Relaxed structures from a DFT study of Cu at the (11-21)[1-100] symmetric tilt grain boundary in hcp Ru

They can include metastable forms and reference structures, such as a clean host or a free molecule. Learned potentials proposed many of the starting structures, and made any amorphous part.

A bicrystal and its third vector (CuRu159), relaxed in r2SCAN:
160
Lattice="9.3673 0 0.0054 -4.6836 8.9433 -0.0102 0.0149 -0.0218 25.8734" pbc="T T T"
Ru 1.094 0.301 0.692
Ru 5.777 0.302 0.692
Ru -1.25 4.771 0.692
Ru 3.428 4.772 0.697
Ru 0.166 2.706 1.373
Ru 4.847 2.707 1.371
Ru -2.177 7.178 1.371
Ru 2.508 7.179 1.372
Ru 5.693 5.172 1.949
Ru 3.353 0.698 1.952
Ru 8.037 0.697 1.953
Ru 1.012 5.171 1.951
Ru 2.495 3.129 2.601
Ru 7.179 3.131 2.599
Ru 0.155 7.601 2.6
Ru 4.838 7.601 2.6
Ru 0.992 1.086 3.257
Ru 5.675 1.087 3.256
Ru -1.35 5.556 3.255
Ru 3.333 5.556 3.254
Ru 0.197 3.54 3.89
Ru 4.883 3.544 3.888
Ru -2.143 8.014 3.888
Ru 2.538 8.014 3.888
Ru 3.318 1.514 4.538
Ru 8.001 1.515 4.533
Ru 0.975 5.987 4.537
Ru 5.66 5.989 4.537
Ru 2.536 3.958 5.188
Ru 7.223 3.954 5.191
Ru 0.196 8.428 5.19
Ru 4.878 8.429 5.19
Ru 0.977 1.926 5.835
Ru 5.66 1.927 5.835
Ru -1.364 6.398 5.837
Ru 3.318 6.399 5.836
Ru 0.193 4.366 6.476
Ru 4.874 4.362 6.474
Ru -2.15 8.839 6.467
Ru 2.536 8.842 6.47
Ru 3.322 2.333 7.109
Ru 8.006 2.335 7.135
Ru 0.979 6.799 7.114
Ru 5.665 6.8 7.109
Ru 0.196 0.296 7.752
Ru 4.876 0.289 7.752
Ru -2.152 4.772 7.751
Ru 2.537 4.771 7.758
Ru 0.976 2.741 8.399
Ru 5.66 2.737 8.392
Ru -1.367 7.206 8.404
Ru 3.318 7.206 8.404
Ru 4.879 5.185 9.043
Ru 2.541 0.708 9.06
Ru 7.219 0.705 9.053
Ru 0.194 5.172 9.054
Ru -1.366 3.151 9.686
Ru 3.331 3.157 9.72
Ru -3.708 7.634 9.695
Ru 0.978 7.619 9.7
Ru 0.182 1.137 10.33
Ru 4.861 1.129 10.323
Ru 2.521 5.615 10.339
Ru -2.167 5.618 10.35
Ru 5.678 3.548 10.955
Ru 1.016 3.566 10.978
Ru -1.323 8.023 11.002
Ru 3.364 8.038 10.996
Ru 2.511 1.526 11.638
Ru 0.166 6.007 11.622
Ru 4.862 5.987 11.623
Ru 7.198 1.535 11.672
Cu -1.28 3.98 12.215
Ru 3.356 3.993 12.215
Ru -3.658 8.469 12.22
Ru 1.018 8.467 12.208
Ru 0.071 1.918 12.885
Ru 4.772 1.911 12.883
Ru -2.267 6.393 12.897
Ru 2.401 6.388 12.918
Ru 5.962 4.129 13.587
Ru -1.056 8.613 13.642
Ru 3.626 8.597 13.643
Ru 1.313 4.121 13.661
Ru 2.19 1.71 14.308
Ru 6.896 1.73 14.302
Ru -0.129 6.184 14.272
Ru 4.55 6.189 14.29
Ru -0.979 3.73 14.874
Ru 3.707 3.724 14.862
Ru -3.33 8.186 14.885
Ru 1.352 8.199 14.886
Ru -0.13 1.298 15.531
Ru 4.551 1.298 15.536
Ru -2.473 5.76 15.529
Ru 2.212 5.769 15.542
Ru 1.385 3.333 16.196
Ru 6.067 3.336 16.18
Ru -0.962 7.805 16.177
Ru 3.723 7.81 16.188
Ru 2.173 0.879 16.823
Ru 6.853 0.882 16.821
Ru 4.517 5.35 16.812
Ru -0.166 5.357 16.818
Ru -0.948 2.916 17.451
Ru 3.738 2.911 17.469
Ru -3.291 7.377 17.467
Ru 1.393 7.378 17.469
Ru -0.168 0.469 18.12
Ru 4.516 0.467 18.119
Ru -2.51 4.94 18.116
Ru 2.178 4.938 18.124
Ru 1.394 2.497 18.768
Ru 6.077 2.497 18.762
Ru -0.95 6.968 18.767
Ru 3.735 6.969 18.768
Ru 2.178 0.058 19.408
Ru 6.861 0.06 19.406
Ru -0.165 4.528 19.404
Ru 4.521 4.531 19.408
Ru -0.952 2.093 20.046
Ru 3.732 2.093 20.042
Ru -3.293 6.564 20.042
Ru 1.39 6.567 20.043
Ru 2.175 4.128 20.685
Ru 6.86 4.126 20.682
Ru -0.167 8.598 20.684
Ru 4.518 8.598 20.683
Ru 1.393 1.685 21.329
Ru 6.076 1.686 21.329
Ru -0.949 6.157 21.33
Ru 3.734 6.157 21.331
Ru -0.167 3.717 21.983
Ru 4.515 3.715 21.983
Ru -2.51 8.187 21.983
Ru 2.173 8.189 21.983
Ru 3.737 1.271 22.633
Ru 8.422 1.271 22.63
Ru 1.397 5.742 22.631
Ru 6.079 5.742 22.631
Ru 2.189 3.286 23.266
Ru 6.872 3.286 23.264
Ru -0.153 7.757 23.266
Ru 4.53 7.758 23.267
Ru 1.352 0.856 23.92
Ru 6.036 0.856 23.918
Ru -0.99 5.328 23.918
Ru 3.695 5.329 23.919
Ru -0.132 2.899 24.571
Ru 4.552 2.899 24.571
Ru -2.472 7.371 24.57
Ru 2.21 7.371 24.57
Ru 1.363 4.908 25.15
Ru 6.049 4.908 25.148
Ru 3.704 0.435 25.151
Ru 8.386 0.437 25.154
Ru 2.27 2.519 25.821
Ru 6.949 2.52 25.819
Ru -0.074 6.991 25.82
Ru 4.611 6.99 25.822
